Relaxed structures: amorphous Zr69Hf31 oxynitride with 18% N

A learned potential made each cell by melting and quenching, and DFT then relaxed it at 0 K.

A cell of the glass, with its volume free (Hf11N12O54Zr25), relaxed in r2SCAN+rVV10:
102
Lattice="10.8009 0 0 0 10.8009 0 0 0 10.8009" pbc="T T T"
O 8.277 8.956 0.15
O 6.948 0.929 0.397
O 9.302 1.962 0.418
O 10.572 10.271 0.39
O 3.351 8.874 0.581
O 1.423 5.556 0.746
O 6.103 3.547 0.761
O 9.296 6.877 0.924
O 6.761 6.135 1.078
N 9.228 4.427 1.253
O 4.688 1.06 1.517
O 0.877 8.163 1.5
O 3.547 3.786 1.587
O 0.864 1.979 1.716
Zr 5.009 5.279 1.744
Hf 9.707 8.757 1.831
Hf 2.942 1.9 2.077
O 8.545 10.511 2.187
Zr 9.806 2.736 2.29
Zr 6.491 0.532 2.408
O 3.611 6.648 2.387
O 2.407 10.677 2.4
Zr 3.683 8.938 2.526
O 5.69 9.374 2.549
Hf 8.363 5.818 2.602
Hf 1.525 6.468 2.55
O 7.992 7.821 2.92
O 7.994 1.983 3.158
O 0.927 4.715 3.42
O 6.385 5.094 3.403
O 10.399 7.072 3.392
O 10.628 9.86 3.58
O 5.569 1.921 3.854
O 2.125 8.195 3.88
N 8.899 4.296 3.998
Zr 1.433 0.391 4.1
N 2.587 2.108 4.084
N 10.532 1.844 4.228
Zr 9.062 0.309 4.299
Zr 6.811 8.573 4.309
O 7.001 10.634 4.326
Hf 6.988 3.389 4.477
O 3.975 10.211 4.486
O 4.886 7.684 4.642
Zr 10.659 3.861 4.893
Zr 0.141 8.172 5
O 8.867 9.003 5.103
Zr 5.353 0.663 5.538
O 4.724 4.304 5.492
Zr 2.984 3.163 5.68
O 7.267 7.093 5.797
Zr 3.335 8.76 5.805
O 1.45 10.054 5.797
Zr 5.507 6.169 5.962
N 6.948 2.065 6.178
O 1.481 4.509 6.155
O 10.088 6.649 6.236
O 1.805 7.47 6.202
O 7.129 4.649 6.386
N 9.369 0.348 6.466
O 6.463 9.678 6.477
N 4.323 1.983 6.736
O 9.716 3.45 6.968
Hf 8.512 9.27 7.08
N 1.619 1.976 7.216
O 4.598 7.741 7.175
O 3.948 10.26 7.188
Zr 8.55 5.824 7.333
Zr 0.477 0.15 7.496
Zr 8.458 1.844 7.489
Zr 5.624 3.392 7.543
O 10.54 8.911 7.463
Hf 0.754 3.765 7.927
O 5.191 5.422 7.887
Zr 0.814 7.095 7.928
O 8.092 7.631 8.26
Zr 5.563 9.502 8.331
Hf 3.255 1.195 8.409
O 10.457 5.482 8.386
O 2.276 5.342 8.665
O 7.614 10.411 8.657
O 2.501 8.048 8.848
O 9.904 1.003 9.002
O 7.023 2.557 9
Zr 4.007 6.673 8.987
N 4.204 3.061 9.141
N 1.613 10.774 9.235
O 4.899 0.282 9.397
N 8.223 5.287 9.483
O 5.669 7.905 9.618
O 0.205 7.502 9.838
N 0.669 3.473 9.956
Zr 7.549 7.18 10.308
Zr 2.701 4.083 10.431
Hf 8.615 0.058 10.496
Hf 0.608 1.433 10.529
Zr 10.446 5.551 10.534
Zr 1.562 9.002 10.505
Hf 5.234 1.911 10.574
O 2.736 1.856 10.706
Zr 7.881 3.657 10.666
O 4.198 5.622 10.662

A cell of the glass, with its volume free (Hf11N12O54Zr25), relaxed in r2SCAN+rVV10:
102
Lattice="10.9152 0 0 0 10.9152 0 0 0 10.9152" pbc="T T T"
O 0.531 6.343 0.025
N 2.306 1.358 0.073
Hf 6.475 1.071 0.151
Hf 9.431 2.9 0.161
O 1.449 9.322 0.178
O 2.941 4.005 0.284
N 8.839 6.934 0.6
Hf 8.144 9.001 0.849
O 7.837 3.949 0.965
O 4.796 2.143 1.22
O 6.026 5.797 1.179
Zr 0.296 10.751 1.206
O 10.596 4.08 1.322
Zr 2.514 7.945 1.3
O 3.849 9.557 1.422
Zr 5.876 3.81 1.638
Hf 10.322 6.038 1.818
O 6.471 8.474 1.849
Zr 2.751 2.438 1.925
O 9.486 10.014 1.882
O 6.811 0.269 1.965
O 9.21 1.931 1.994
N 0.985 1.331 2.448
O 1.22 6.76 2.595
O 3.789 7.071 2.675
O 1.34 9.554 2.766
O 4.441 4.418 3.041
Zr 5.792 6.864 2.989
Zr 5.278 10.016 2.957
O 1.763 3.903 3.072
Zr 10.662 2.983 3.225
O 9.666 7.535 3.292
O 3.532 1.338 3.484
O 6.593 3.007 3.479
Zr 7.824 1.294 3.568
O 10.003 4.975 3.603
Zr 2.746 5.557 3.806
Zr 1.884 0.304 4.096
O 7.073 5.676 4.119
Zr 0.503 8.232 4.112
N 5.906 8.508 4.299
N 6.204 0.334 4.487
O 3.658 9.948 4.469
O 9.147 2.538 4.573
Zr 8.985 6.26 4.829
O 0.71 1.96 4.941
Zr 5.62 4.219 4.927
O 4.554 6.014 4.921
O 2.265 7.386 4.934
O 8.762 0.012 5.055
O 0.699 9.892 5.311
Zr 4.241 8.22 5.581
Hf 4.639 0.762 5.735
O 4.24 2.937 5.69
O 1.992 4.864 5.716
O 10.75 7.012 5.662
Hf 7.149 9.675 5.681
O 7.906 7.714 6.028
O 2.594 0.853 6.142
Hf 9.948 1.376 6.12
Hf 2.254 2.942 6.413
O 8.844 5.216 6.574
N 5.234 9.873 6.633
O 6.376 4.408 6.931
Zr 1.486 6.639 6.881
O 5.352 7.26 7.099
O 0.291 2.831 7.183
O 8.671 2.427 7.346
O 2.856 8.18 7.278
Zr 1.295 9.88 7.347
Zr 7.129 6.366 7.398
O 5.758 1.454 7.493
O 7.743 10.225 7.624
N 10.62 0.265 7.808
Hf 9.874 4.128 7.927
O 0.439 8.193 8.106
Hf 6.863 2.93 8.313
O 0.222 5.671 8.324
O 2.791 5.778 8.317
N 2.563 3.06 8.47
Hf 5.836 10.352 8.548
N 2.29 10.891 8.694
O 8.481 6.783 8.859
Zr 4.215 7.162 8.878
Zr 1.053 1.563 9.12
Zr 8.985 10.834 9.152
O 6.015 6.272 9.278
O 8.456 4.197 9.374
O 4.543 9.039 9.411
Zr 10.236 7.375 9.604
O 0.051 3.499 9.746
O 8.007 1.707 9.835
N 4.896 0.693 9.915
Zr 3.964 2.607 9.945
Zr 1.757 4.958 9.873
N 5.882 3.409 10.085
O 9.698 9.235 10.178
N 7.214 10.166 10.3
Zr 3.206 10.47 10.45
O 10.383 1.021 10.541
Zr 7.445 5.648 10.591
O 3.123 6.857 10.654

A cell of the glass, with its volume free (Hf11N12O54Zr25), relaxed in r2SCAN+rVV10:
102
Lattice="10.8393 0 0 0 10.8393 0 0 0 10.8393" pbc="T T T"
O 6.822 8.593 0.011
N 9.284 9.542 0.14
O 5.841 2.898 0.214
Hf 9.499 3.211 0.157
N 3.054 2.274 0.295
O 3.75 8.002 0.281
Zr 7.47 10.636 0.294
O 0.536 2.322 0.375
O 9.313 6.962 0.633
Zr 3.968 4.03 0.792
Zr 5.609 7.337 0.94
Zr 2.53 0.482 1.162
O 10.508 4.786 1.348
O 0.975 7.556 1.293
O 8.072 3.906 1.438
Hf 10.192 8.741 1.786
O 7.401 0.825 2.018
O 0.791 10.274 2.011
Hf 6.561 2.649 2.162
Hf 2.758 7.929 2.216
Zr 0.946 3.476 2.337
Hf 8.787 5.703 2.266
O 6.967 6.52 2.266
O 3.394 9.807 2.381
O 2.785 4.222 2.601
O 4.457 6.909 2.6
O 5.299 4.208 2.697
N 4.792 1.589 2.918
O 10.202 2.304 2.989
O 1.934 1.689 3.054
O 6.345 9.594 3.183
O 9.624 7.334 3.268
O 9.498 10.009 3.253
Zr 0.255 0.586 3.718
Zr 4.712 10.573 3.771
Zr 7.768 0.039 3.985
Zr 3.858 3.104 3.957
O 8.342 4.858 4.038
O 7.451 2.337 4.091
O 0.269 4.449 4.086
Zr 5.831 5.882 4.103
O 2.215 7.788 4.074
Zr 9.352 3.329 4.854
O 9.437 1.115 4.999
O 5.356 3.978 5.247
Zr 9.068 7.761 5.163
O 3.296 10.15 5.182
O 6.071 0.378 5.301
N 4.567 6.586 5.416
O 2.619 3.975 5.465
O 7.244 6.807 5.462
O 8.189 9.53 5.549
O 0.893 0.526 5.7
Zr 3.254 8.098 5.772
O 4.046 1.907 5.883
Zr 6.416 2.352 5.894
Zr 1.059 5.119 5.897
O 10.612 8.893 5.99
O 5.237 8.849 6.313
O 10.051 6.427 6.418
O 8.062 3.381 6.588
O 10.49 3.908 6.599
O 1.834 6.89 6.615
Zr 9.837 10.751 6.651
Hf 2.704 0.449 6.76
O 7.773 0.734 6.953
Zr 5.981 7.07 7.111
Zr 3.794 3.63 7.176
Zr 6.2 10.24 7.38
O 2.027 9.44 7.596
Hf 0.456 7.925 7.694
O 4.933 5.345 7.771
O 5.843 2.692 7.945
O 2.118 4.766 7.944
Zr 9.254 5.085 8.022
O 2.502 2.08 8.073
O 7.232 8.644 8.068
N 10.128 1.179 8.237
N 4.25 10.781 8.154
N 7.417 6.034 8.542
O 4.265 7.714 8.455
O 9.988 9.387 8.507
Zr 8.116 1.774 8.64
N 10.097 6.739 8.966
Hf 3.331 6 9.192
Zr 6.177 4.459 9.256
N 6.614 0.469 9.396
O 8.197 3.701 9.413
N 4 3.767 9.379
O 1.742 7.394 9.377
Zr 3.268 9.307 9.411
Zr 4.649 1.491 9.618
Hf 1.785 3.281 9.644
O 10.671 4.274 9.577
Zr 8.531 7.978 9.558
Hf 10.487 0.107 9.935
O 1.626 10.461 10.282
N 8.883 1.326 10.609
Hf 0.411 6.2 10.647
O 5.177 5.695 10.653
N 2.221 5.073 10.813
O 4.151 10.703 10.818

A cell of the glass, with its volume free (Hf12N12O56Zr25), relaxed in r2SCAN+rVV10:
105
Lattice="10.9084 0 0 0 10.9084 0 0 0 10.9084" pbc="T T T"
Zr 8.813 9.436 0.011
Zr 7.942 5.239 0.179
Zr 3.762 10.445 0.208
O 3.435 3.315 0.422
O 2.165 0.781 0.484
Zr 2.329 7.452 0.534
O 0.837 3.341 0.583
O 8.439 7.315 0.638
O 6.781 9.394 0.667
O 4.289 8.387 0.896
O 5.153 0.728 1.125
O 10.086 5.401 1.158
N 6.064 5.905 1.173
O 3.192 5.722 1.376
O 0.668 7.956 1.482
Hf 6.429 2.408 1.602
Hf 0.838 10.17 1.627
Zr 9.986 3.03 1.813
N 8.02 3.862 1.992
O 9.44 9.348 2.105
O 2.865 9.988 2.081
Zr 2.238 3.963 2.23
Zr 9.76 7.18 2.284
N 7.636 0.947 2.412
Zr 4.742 6.938 2.404
Zr 6.211 10.302 2.391
N 10.776 0.99 2.55
O 5.977 8.362 2.961
O 5.505 3.408 3.072
N 0.418 3.655 3.239
O 2.763 2.361 3.326
Zr 7.037 5.008 3.354
O 3.053 7.508 3.416
Zr 9.111 0.036 3.517
O 0.929 9.429 3.641
N 8.183 6.716 3.7
O 4.779 10.904 3.855
O 3.151 4.832 3.983
Hf 0.882 1.826 4.134
Zr 3.063 9.623 4.084
O 10.737 6.931 4.235
O 5.452 6.26 4.271
O 7.241 9.927 4.298
Hf 4.178 3.179 4.693
O 9.41 1.654 4.894
O 2.118 0.336 4.959
O 7.91 4.273 4.995
Zr 6.707 7.954 4.956
Zr 3.469 6.507 5.205
O 4.678 8.596 5.218
O 9.741 9.934 5.258
Zr 9.328 5.953 5.45
Zr 0.367 8.556 5.415
Hf 5.862 10.851 5.589
O 5.77 2.052 5.723
O 2.371 8.318 5.749
Zr 7.9 2.629 6.141
O 4.928 4.476 6.071
O 0.551 1.875 6.29
O 10.237 4.407 6.317
O 7.726 0.498 6.415
N 3.02 2.673 6.385
O 2.108 5.625 6.56
N 7.591 6.672 6.568
Hf 9.922 0.452 6.716
O 4.039 10.768 6.701
Hf 1.155 3.848 6.807
O 10.128 7.383 6.821
N 6.293 9.239 6.919
Zr 2.266 0.832 7.032
O 0.728 10.071 7.02
O 4.381 6.81 7.211
Zr 4.198 8.87 7.424
Zr 6.107 5.576 7.509
O 9.071 2.15 7.741
Hf 4.82 2.732 7.664
O 6.878 3.643 7.726
O 2.303 8.134 8.343
O 9.325 10.243 8.255
Zr 7.231 10.456 8.303
O 6.171 1.302 8.394
Hf 8.722 7.242 8.375
Hf 2.705 6.143 8.491
O 4.318 4.465 8.68
O 1.121 0.791 8.843
O 3.549 1.629 8.849
N 1.357 3.953 8.785
Hf 0.576 9.605 9.073
O 9.292 5.556 9.267
O 7.565 8.667 9.332
Zr 7.821 2.369 9.438
N 6.742 6.186 9.377
O 4.835 9.442 9.39
O 10.118 8.224 9.581
O 4.04 6.666 9.988
Hf 2.062 2.252 10.062
Zr 10.907 4.777 10.147
O 1.378 6.294 10.096
O 7.966 0.516 10.187
Zr 5.934 7.837 10.453
O 9.287 3.331 10.571
O 2.022 9.31 10.569
N 6.447 3.439 10.658
Zr 4.753 4.752 10.74
O 10.605 10.409 10.833

A cell of the glass, with its volume free (Hf11N12O54Zr25), relaxed in r2SCAN+rVV10:
102
Lattice="10.9892 0 0 0 10.9892 0 0 0 10.9892" pbc="T T T"
Zr 0.149 1.036 0.199
N 8.804 4.992 0.302
Hf 1.691 9.176 0.284
Zr 7.411 9.102 0.48
O 9.425 2.324 0.678
O 1.172 2.649 0.714
O 6.608 2.675 0.675
O 4.093 3.428 0.895
Zr 2.291 4.592 0.977
O 6.215 5.867 1.12
Zr 4.45 7.18 1.115
Zr 7.85 0.874 1.265
Zr 9.892 6.752 1.288
N 0.282 4.974 1.499
O 3.18 8.734 1.638
O 0.927 10.783 1.586
O 0.55 8.034 1.698
Hf 8.384 3.823 2.029
N 8.383 8.058 2.206
O 4.61 0.989 2.32
Hf 5.328 2.781 2.344
O 2.916 6.063 2.291
O 7.165 10.247 2.263
O 7.344 2.06 2.943
O 9.404 0.215 2.971
N 9.072 5.559 2.976
Hf 7.24 6.568 2.952
O 5.247 7.29 3.001
O 6.696 4.462 3.155
Zr 1.904 7.698 3.17
O 9.763 2.963 3.368
Hf 10.886 4.653 3.582
Hf 0.427 10.945 3.629
Hf 3.628 10.978 3.703
Hf 8.442 9.449 3.806
O 1.996 1.298 3.894
O 2.046 9.657 3.943
O 0.665 6.478 4.083
O 4.628 3.329 4.223
O 10.531 9.174 4.218
O 1.815 4.092 4.341
O 4.929 9.614 4.452
Zr 8.77 1.571 4.616
O 7.156 7.556 4.708
Zr 4.924 7.622 4.94
O 7.382 0.078 5.04
O 3.009 7.123 4.972
Zr 6.234 4.114 5.154
Zr 2.882 2.586 5.298
N 10.475 0.705 5.432
N 4.208 0.936 5.431
O 7.925 3.07 5.732
O 10.714 4.795 5.72
Zr 1.791 5.681 5.792
O 5.447 5.823 5.854
O 8.727 9.013 5.856
Zr 5.62 10.668 6.088
Zr 10.699 9.096 6.329
O 0.67 7.339 6.613
O 5.649 8.536 6.63
O 3.205 4.233 6.686
O 8.114 5.567 6.827
O 1.656 2.116 6.945
Zr 7.571 7.68 6.915
O 5.815 3.531 7.023
O 1.332 10.362 7.235
Zr 10.122 5.714 7.343
Hf 10.903 1.035 7.402
O 8.981 1.686 7.838
Hf 4.99 5.223 7.841
O 1.228 5.272 7.829
O 9.497 7.654 7.805
Zr 7.8 3.347 7.856
O 4.633 10.442 7.936
O 3.742 6.868 7.965
O 9.93 10.294 8.022
O 6.315 6.728 8.466
N 7.263 9.357 8.479
Zr 2.156 3.313 8.552
Hf 2.762 10.719 8.622
O 9.522 4.318 8.72
O 6.626 1.826 8.813
Zr 5.105 8.54 8.81
Zr 7.935 0.158 9.024
O 0.35 2.234 9.238
O 3.932 4.155 9.214
Zr 2.091 6.717 9.212
O 3.409 1.666 9.274
O 6.459 4.352 9.325
Zr 9.868 8.799 9.536
N 3.122 8.949 9.66
Zr 5.2 2.712 10.033
O 1.201 10.745 10.011
O 1.406 4.674 10.066
N 0.574 7.797 10.08
Zr 7.188 6.092 10.388
N 8.657 7.578 10.621
Zr 10.491 3.938 10.676
O 6.693 0.079 10.79
O 3.226 6.192 10.804
N 5.799 8.048 10.759
N 9.211 10.556 10.769

A cell of the glass, with its volume free (Hf11N12O54Zr25), relaxed in r2SCAN+rVV10:
102
Lattice="10.7827 0 0 0 10.7827 0 0 0 10.7827" pbc="T T T"
O 0.058 7.858 0.017
Hf 3.301 0.335 0.069
O 3.312 3.96 0.085
O 10.093 10.262 0.416
O 3.43 6.316 0.546
N 5.816 6.976 0.452
Zr 10.018 5.844 0.618
O 6.676 1.735 0.78
O 5.967 4.326 0.772
O 9.869 1.993 1.038
O 7.347 9.572 0.977
O 8.598 7.322 1.072
O 2.309 8.34 1.17
Zr 8.403 0.632 1.328
O 4.528 9.722 1.276
Zr 0.655 9.282 1.638
O 1.704 0.261 1.683
Zr 2.281 4.993 1.673
Zr 7.074 5.753 1.702
O 3.921 1.468 1.766
Zr 4.222 7.686 1.887
O 0.983 3.456 2.088
O 8.945 4.646 2.057
Zr 5.529 2.929 2.175
O 0.499 6.074 2.312
Hf 7.748 8.497 2.704
O 9.333 9.938 2.755
Zr 9.848 3.059 2.899
O 3.752 3.787 2.861
Zr 2.163 2.027 2.991
O 3.197 6.276 3.093
N 5.967 7.378 3.074
O 8.381 1.707 3.18
Zr 4.422 0.036 3.352
N 6.378 4.542 3.402
O 5.884 1.431 3.575
O 8.473 6.735 3.582
N 0.562 8.607 3.648
O 0.283 1.407 3.783
O 3.819 8.858 3.782
Hf 10.449 6.674 3.985
Zr 4.614 5.325 4.297
O 7.227 9.485 4.346
N 3.049 0.936 4.454
Hf 10.352 10.501 4.457
O 2.01 3.394 4.732
N 9.976 4.536 4.676
Zr 7.887 4.998 4.925
Zr 2.184 8.307 5.027
Hf 5.578 8.31 4.951
Zr 7.012 1.013 5.278
O 5.251 10.4 5.315
O 6.411 6.373 5.544
O 3.914 6.969 5.52
O 7.258 3.04 5.575
N 1.054 6.581 5.591
O 9.004 0.446 5.728
O 4.474 4.117 5.927
Hf 0.853 4.546 5.923
O 0.786 9.71 5.923
Zr 3.221 2.303 6.103
O 8.932 7.261 6.127
O 5.188 1.797 6.713
O 3.214 9.117 6.762
O 5.707 8.424 7.045
O 7.842 4.992 7.126
O 6.945 0.21 7.317
O 1.989 3.404 7.332
Zr 6.081 3.759 7.254
O 2.939 0.704 7.43
Zr 10.474 7.24 7.421
Hf 4.818 10.539 7.366
Zr 7.313 7.05 7.509
O 10.708 5.102 7.657
Zr 3.881 7.232 7.686
Hf 8.986 0.162 7.84
Zr 1.472 10.03 7.865
O 0.121 0.854 8.132
O 5.641 5.884 8.188
O 1.573 7.821 8.179
N 9.927 9.174 8.232
O 7.833 2.721 8.291
Hf 9.103 4.273 8.704
O 3.069 5.641 8.771
O 9.043 6.692 8.819
O 5.434 3.333 9.102
O 7.231 8.484 9.086
Zr 1.857 3.894 9.372
N 3.98 8.208 9.437
N 5.005 0.181 9.514
O 10.628 3.125 9.453
Hf 6.6 1.564 9.56
N 8.395 0.453 9.775
O 1.74 10.142 9.914
Zr 4.831 5.299 10.126
Zr 9.02 8.782 10.1
Zr 0.162 1.212 10.215
O 2.088 1.892 10.176
Hf 2.03 7.325 10.156
Zr 5.701 8.924 10.311
O 8.473 4.842 10.438
N 1.059 5.437 10.552
